Relaxed structures: P42/mnm ZnF2(110) on Pnnm PtO2(110)

1 cell of ZnF2(110) on 1 of PtO2(110), with [001] along [001]; the film is strained by +0.7% and −3.6% in the plane and +0.4% along its normal. The learned potential PET-MAD placed the film on the substrate, for up to three pairs of terminations. DFT then relaxed up to 6 Å on each side of the interface, with the rest of the substrate held and the rest of the film rigid, and the same atoms of each slab alone.

The interface (24 F, 28 O, 14 Pt and 12 Zn atoms), relaxed in r2SCAN+rVV10:
78
Lattice="3.1543 0 0 0 6.3826 0 0 0 56" pbc="T T F"
O 3.151 3.169 7.226
O 1.576 5.237 8.147
Pt 3.151 0.066 8.422
O 1.574 1.287 8.432
Pt 1.574 3.268 8.424
O 3.152 3.429 9.68
O 0 6.037 10.418
O 1.577 1.908 11.313
Pt 3.154 3.126 11.634
Pt 1.577 6.321 11.635
O 1.576 4.341 11.942
O 0 0.242 12.847
O 0 2.8 13.616
O 1.577 5.104 14.508
Pt 1.577 3.125 14.827
Pt 0 6.316 14.827
O 1.577 1.146 15.146
O 0 3.45 16.038
O 0 6.008 16.807
O 1.577 1.929 17.699
Pt 0 3.142 18.018
Pt 1.577 6.333 18.018
O 1.577 4.354 18.337
O 0 0.276 19.229
O 0 2.833 19.998
O 1.577 5.137 20.89
Pt 1.577 3.158 21.209
Pt 0 6.349 21.209
O 1.577 1.179 21.528
O 0 3.483 22.42
O 0 6.041 23.19
O 1.577 1.949 24.092
Pt 0 3.161 24.395
Pt 1.577 6.35 24.397
O 1.577 4.372 24.696
O 0 0.285 25.605
O 0.001 2.853 26.362
O 1.577 5.137 27.258
Pt 0 6.357 27.539
Pt 1.578 3.16 27.572
O 1.577 1.182 27.907
O 0.001 3.361 28.803
F 3.154 6.143 29.557
Zn 0 3.096 30.748
F 1.577 1.813 30.778
Zn 1.576 6.277 30.927
F 1.577 4.351 30.985
F 3.153 6.324 32.169
F 3.153 2.982 32.798
Zn 1.576 3.02 34.106
F 1.576 4.964 34.103
F 1.576 1.08 34.181
Zn 3.153 6.218 34.171
F 3.153 3.023 35.452
F 3.152 6.212 36.147
F 1.576 1.775 37.461
Zn 3.152 3.023 37.463
F 1.575 4.27 37.465
Zn 1.575 6.214 37.463
F 3.153 6.214 38.778
F 3.152 3.021 39.474
F 1.575 1.079 40.791
Zn 1.575 3.023 40.789
F 1.576 4.966 40.787
Zn 3.152 6.214 40.789
F 3.153 3.023 42.104
F 3.152 6.212 42.8
F 1.573 1.768 44.101
F 1.573 4.275 44.113
Zn 1.576 6.213 44.061
Zn 3.15 3.021 44.164
F 3.154 6.221 45.386
F 3.152 3.015 46.161
Zn 0.003 6.218 47.337
F 1.579 1.021 47.581
Zn 1.579 3.024 47.623
F 1.581 5.027 47.554
F 3.154 3.032 48.757

The strained slab of P42/mnm ZnF2(110) alone (24 F and 12 Zn atoms), relaxed in r2SCAN+rVV10:
36
Lattice="3.1543 0 0 0 6.3826 0 0 0 33.6" pbc="T T F"
F 0 6.052 7.193
F 1.576 1.875 8.136
Zn 1.577 6.233 8.306
Zn 3.154 3.02 8.594
F 1.576 4.239 8.614
F 3.153 0.007 9.752
F 3.152 2.897 10.535
F 1.575 4.94 11.716
Zn 3.152 6.214 11.748
F 1.575 1.063 11.886
Zn 1.575 3.003 11.854
F 3.152 3.018 13.113
F 3.152 6.207 13.809
F 1.575 1.77 15.123
Zn 3.151 3.018 15.124
F 1.574 4.265 15.126
Zn 1.575 6.209 15.124
F 3.152 6.21 16.44
F 3.152 3.016 17.135
F 1.575 4.961 18.449
F 1.574 1.074 18.453
Zn 1.575 3.018 18.451
Zn 3.151 6.209 18.451
F 3.152 3.018 19.766
F 3.152 6.207 20.461
Zn 1.575 6.208 21.723
F 1.573 1.763 21.762
Zn 3.149 3.016 21.825
F 1.572 4.27 21.774
F 3.153 6.216 23.048
F 3.151 3.01 23.823
Zn 0.002 6.214 24.999
F 1.578 1.016 25.242
F 1.58 5.022 25.215
Zn 1.578 3.019 25.285
F 3.153 3.028 26.419
